Relaxed structures from a DFT study of these cases:
- MoF6 adsorbed on a full inhibitor layer of acetic acid (bound by AcOH → C2H3O2* + ½ H2; 5.6 per nm²) on bare TiN(100)
- the reaction [C2H3O2]* + MoF6 → F* + [C2H3O2]MoF5* at a full inhibitor layer of acetic acid (bound by AcOH → C2H3O2* + ½ H2; 5.6 per nm²) on bare TiN(100)
- the reaction MoF6 → MoF5* + F* at a full inhibitor layer of acetic acid (bound by AcOH → C2H3O2* + ½ H2; 5.6 per nm²) on bare TiN(100)
- MoF6 adsorbed on a full inhibitor layer of acetic acid (bound by AcOH → C2H3O2* + ½ H2; 5.6 per nm²), less one molecule per cell, on bare TiN(100)
- the reaction [C2H3O2]* + MoF6 → F* + [C2H3O2]MoF5* at a full inhibitor layer of acetic acid (bound by AcOH → C2H3O2* + ½ H2; 5.6 per nm²), less one molecule per cell, on bare TiN(100)

They can include metastable forms and reference structures, such as a clean host or a free molecule. Learned potentials proposed many of the starting structures, and made any amorphous part.

A slab (C18F6H27MoN80O18Ti80, net moment 1.3 μB), relaxed in r2SCAN+rVV10 with the first 80 atoms held:
230
Lattice="13.3585 0 0 0 13.3585 0 0 0 27.5" pbc="T T F"
N 0 0 6
N 6.679 0 6
Ti 4.676 0.668 6
Ti 11.355 0.668 6
N 2.672 1.336 6
N 9.351 1.336 6
Ti 0.668 2.004 6
Ti 7.347 2.004 6
N 5.343 2.672 6
N 12.023 2.672 6
Ti 3.34 3.34 6
Ti 10.019 3.34 6
N 1.336 4.008 6
N 8.015 4.008 6
Ti 6.011 4.676 6
Ti 12.691 4.676 6
N 4.008 5.343 6
N 10.687 5.343 6
Ti 2.004 6.011 6
Ti 8.683 6.011 6
N 0 6.679 6
N 6.679 6.679 6
Ti 4.676 7.347 6
Ti 11.355 7.347 6
N 2.672 8.015 6
N 9.351 8.015 6
Ti 0.668 8.683 6
Ti 7.347 8.683 6
N 5.343 9.351 6
N 12.023 9.351 6
Ti 3.34 10.019 6
Ti 10.019 10.019 6
N 1.336 10.687 6
N 8.015 10.687 6
Ti 6.011 11.355 6
Ti 12.691 11.355 6
N 4.008 12.023 6
N 10.687 12.023 6
Ti 2.004 12.691 6
Ti 8.683 12.691 6
Ti 0 0 8.112
Ti 6.679 0 8.112
N 4.676 0.668 8.112
N 11.355 0.668 8.112
Ti 2.672 1.336 8.112
Ti 9.351 1.336 8.112
N 0.668 2.004 8.112
N 7.347 2.004 8.112
Ti 5.343 2.672 8.112
Ti 12.023 2.672 8.112
N 3.34 3.34 8.112
N 10.019 3.34 8.112
Ti 1.336 4.008 8.112
Ti 8.015 4.008 8.112
N 6.011 4.676 8.112
N 12.691 4.676 8.112
Ti 4.008 5.343 8.112
Ti 10.687 5.343 8.112
N 2.004 6.011 8.112
N 8.683 6.011 8.112
Ti 0 6.679 8.112
Ti 6.679 6.679 8.112
N 4.676 7.347 8.112
N 11.355 7.347 8.112
Ti 2.672 8.015 8.112
Ti 9.351 8.015 8.112
N 0.668 8.683 8.112
N 7.347 8.683 8.112
Ti 5.343 9.351 8.112
Ti 12.023 9.351 8.112
N 3.34 10.019 8.112
N 10.019 10.019 8.112
Ti 1.336 10.687 8.112
Ti 8.015 10.687 8.112
N 6.011 11.355 8.112
N 12.691 11.355 8.112
Ti 4.008 12.023 8.112
Ti 10.687 12.023 8.112
N 2.004 12.691 8.112
N 8.683 12.691 8.112
N 0.004 0.001 10.249
Ti 4.673 0.67 10.22
Ti 11.359 0.675 10.227
N 9.35 1.331 10.238
Ti 0.655 2.027 10.226
Ti 7.339 2.001 10.216
N 5.345 2.671 10.248
Ti 3.345 3.339 10.22
Ti 10.042 3.348 10.224
Ti 6.013 4.675 10.206
Ti 12.685 4.663 10.23
Ti 1.998 6.009 10.225
Ti 8.682 6 10.221
N 6.678 6.679 10.25
Ti 11.364 7.345 10.229
Ti 4.669 7.358 10.22
Ti 0.671 8.696 10.224
Ti 7.352 8.68 10.223
Ti 3.34 10.024 10.228
Ti 10.018 10.013 10.222
Ti 12.681 11.344 10.221
Ti 6.004 11.356 10.22
Ti 2.017 12.694 10.231
Ti 8.681 12.664 10.232
N 2.666 1.341 10.265
N 12.021 2.671 10.263
N 1.338 4.011 10.261
N 8.021 4 10.255
N 4.008 5.348 10.251
N 10.689 5.348 10.262
N 0.002 6.678 10.264
N 2.668 8.018 10.259
N 9.354 8.006 10.258
N 12.021 9.348 10.257
N 5.344 9.352 10.257
N 1.338 10.695 10.257
N 8.012 10.68 10.255
N 4.007 12.026 10.258
N 10.685 12.022 10.264
N 6.68 13.355 10.258
Ti 13.353 0.005 12.246
Ti 9.357 1.316 12.225
N 6.018 4.672 12.236
N 6.012 11.354 12.247
N 4.663 0.702 12.28
N 11.352 0.657 12.341
N 0.644 1.998 12.294
N 7.364 1.968 12.283
N 10.01 3.331 12.321
N 3.376 3.361 12.272
N 12.695 4.676 12.34
N 2.02 5.992 12.281
N 8.655 5.987 12.291
N 4.661 7.376 12.283
N 11.381 7.36 12.293
N 7.357 8.644 12.284
N 0.656 8.707 12.282
N 3.354 10.022 12.335
N 9.993 9.997 12.279
N 12.701 11.375 12.277
N 2.005 12.717 12.344
Ti 2.68 1.353 12.401
Ti 5.362 2.676 12.357
Ti 1.334 4.004 12.386
Ti 8.009 3.997 12.369
Ti 4.017 5.348 12.355
Ti 10.685 5.341 12.379
Ti 0.007 6.692 12.385
Ti 6.675 6.669 12.357
Ti 2.667 8.027 12.376
Ti 9.348 7.992 12.375
Ti 5.344 9.355 12.372
Ti 12.029 9.364 12.381
Ti 1.337 10.707 12.395
Ti 8.012 10.675 12.371
Ti 4.003 12.036 12.375
Ti 10.68 12.009 12.4
N 8.68 12.684 12.368
Ti 6.677 13.347 12.378
Ti 12.013 2.673 12.578
F 11.931 2.69 14.343
O 2.638 1.751 14.372
O 5.685 2.819 14.376
O 1.629 3.75 14.361
O 7.713 3.779 14.367
O 4.327 5.543 14.367
O 10.517 5.678 14.363
O 6.337 6.544 14.37
O 0.331 6.849 14.367
O 9.486 7.671 14.388
O 2.358 7.813 14.387
O 5.691 9.485 14.386
O 11.831 9.653 14.374
O 7.716 10.453 14.37
O 1.378 10.682 14.352
O 10.783 11.631 14.367
O 4.293 12.245 14.37
O 6.304 13.236 14.384
C 2.272 2.826 14.944
C 5.284 6.136 14.944
C 6.728 3.238 14.956
C 10.021 6.673 14.962
C 1.363 7.284 14.962
C 6.74 9.904 14.958
C 11.212 10.598 14.959
C 5.258 12.815 14.963
C 1.262 11.309 15.442
O 0.504 12.318 15.535
F 0.295 1.582 16.027
H 2.845 10.148 16.224
H 3.64 3.595 16.306
C 2.691 3.054 16.356
C 6.838 3.071 16.44
C 5.144 6.419 16.409
C 1.392 7.122 16.45
C 6.86 9.713 16.439
C 10.928 10.447 16.415
C 5.132 12.99 16.442
C 10.106 6.682 16.457
H 4.698 7.415 16.488
H 10.082 9.758 16.495
H 4.253 0.248 16.645
H 7.554 2.267 16.633
H 7.404 8.777 16.596
C 2.03 10.761 16.605
F 11.549 0.13 16.694
H 1.476 6.054 16.663
H 11.01 7.231 16.73
H 10.192 5.667 16.839
H 6.026 0.08 16.866
H 2.828 2.113 16.881
H 5.88 2.81 16.883
H 1.956 3.669 16.871
H 7.249 3.974 16.89
H 4.477 5.707 16.889
H 6.117 6.443 16.897
H 9.254 7.201 16.891
H 0.448 7.462 16.875
H 2.227 7.655 16.894
H 5.881 9.625 16.906
H 11.779 10 16.927
H 7.439 10.52 16.884
H 10.674 11.404 16.86
H 4.938 12.022 16.906
Mo 0.012 0.183 17.203
H 1.357 10.143 17.204
H 2.384 11.564 17.245
F 1.872 0.262 17.69
F 13.2 11.936 18.141
F 12.936 1.241 18.688
